Relaxed structures: P6/mmm YSi2(10-11) on P63/mmc Ru(10-10)

2 cells of YSi2(10-11) on 4 of Ru(10-10), with [1-210] along [0001]; the film is strained by +4.9% and +1.6% in the plane and −2.4% along its normal. The learned potential PET-MAD placed the film on the substrate, for up to three pairs of terminations. DFT then relaxed up to 6 Å on each side of the interface, with the rest of the substrate held and the rest of the film rigid, and the same atoms of each slab alone.

The interface (40 Ru, 20 Si and 10 Y atoms), relaxed in r2SCAN+rVV10:
70
Lattice="0 4.2669 0 -10.7966 0 0 0 0 35.84" pbc="T T F"
Ru -8.097 3.196 6.528
Ru -5.397 3.196 6.528
Ru -2.698 3.196 6.528
Ru 0.001 3.196 6.528
Ru -9.445 1.063 7.189
Ru -6.746 1.063 7.189
Ru -4.047 1.063 7.189
Ru -1.348 1.063 7.189
Ru -9.448 3.199 8.713
Ru -6.749 3.199 8.713
Ru -4.05 3.199 8.713
Ru -1.35 3.199 8.713
Ru -8.098 1.065 9.482
Ru -5.399 1.065 9.482
Ru -2.699 1.065 9.482
Ru 0 1.065 9.482
Ru -8.098 3.2 11.067
Ru -5.399 3.2 11.067
Ru -2.7 3.2 11.067
Ru -0.001 3.2 11.067
Ru -9.453 1.061 11.831
Ru -6.742 1.061 11.827
Ru -4.055 1.072 11.831
Ru -1.344 1.071 11.827
Ru -9.45 3.182 13.418
Ru -6.738 3.186 13.409
Ru -4.051 3.217 13.418
Ru -1.34 3.213 13.41
Ru -8.083 1.051 14.133
Ru -2.685 1.081 14.133
Ru -5.409 1.069 14.166
Ru -0.011 1.063 14.168
Ru -8.079 3.162 15.656
Ru -5.414 3.221 15.704
Ru -2.681 3.237 15.656
Ru -0.014 3.179 15.706
Ru -9.423 1.005 16.406
Ru -4.025 1.128 16.406
Ru -6.779 1.01 16.581
Ru -1.38 1.123 16.578
Si -5.38 2.278 18.013
Si -10.779 4.129 18.016
Y -8.482 2.466 18.611
Y -3.085 3.945 18.614
Si -6.191 0.164 18.82
Si -0.795 1.976 18.817
Si -7.645 0.115 20.711
Si -2.246 2.027 20.711
Y -10.706 0.019 21.096
Y -5.308 2.126 21.096
Si -8.333 2.218 21.49
Si -2.934 4.192 21.491
Si -4.462 0.006 23.228
Si -9.86 2.14 23.228
Y -7.537 0.007 23.648
Y -2.139 2.141 23.648
Si -10.609 0.007 24.071
Si -5.211 2.14 24.071
Si -1.437 0.01 25.793
Si -6.836 2.143 25.793
Y -4.473 0.015 26.197
Y -9.871 2.148 26.197
Si -7.572 0.009 26.619
Si -2.173 2.143 26.619
Si -9.044 0.017 28.494
Si -3.646 2.151 28.494
Y -1.336 0.024 28.669
Y -6.734 2.157 28.669
Si -4.463 0.02 29.312
Si -9.861 2.154 29.312

The strained slab of P6/mmm YSi2(10-11) alone (20 Si and 10 Y atoms), relaxed in r2SCAN+rVV10:
30
Lattice="0 4.2669 0 -10.7966 0 0 0 0 25.6" pbc="T T F"
Si -10.76 0.016 7.163
Si -5.362 2.149 7.163
Y -3.115 0.016 7.797
Y -8.514 2.149 7.797
Si -6.304 0.016 7.923
Si -0.906 2.149 7.923
Si -7.681 0.017 9.852
Si -2.282 2.15 9.852
Y -10.762 0.016 10.264
Y -5.363 2.15 10.264
Si -3.028 0.017 10.608
Si -8.426 2.15 10.608
Si -4.556 0.018 12.371
Si -9.954 2.152 12.371
Y -7.631 0.019 12.791
Y -2.233 2.153 12.791
Si -10.704 0.019 13.214
Si -5.305 2.152 13.214
Si -1.532 0.022 14.937
Si -6.93 2.155 14.937
Y -4.567 0.027 15.34
Y -9.965 2.16 15.34
Si -7.666 0.021 15.763
Si -2.268 2.155 15.763
Si -9.138 0.029 17.637
Si -3.74 2.163 17.637
Y -1.43 0.035 17.813
Y -6.829 2.169 17.813
Si -4.557 0.032 18.455
Si -9.955 2.166 18.455
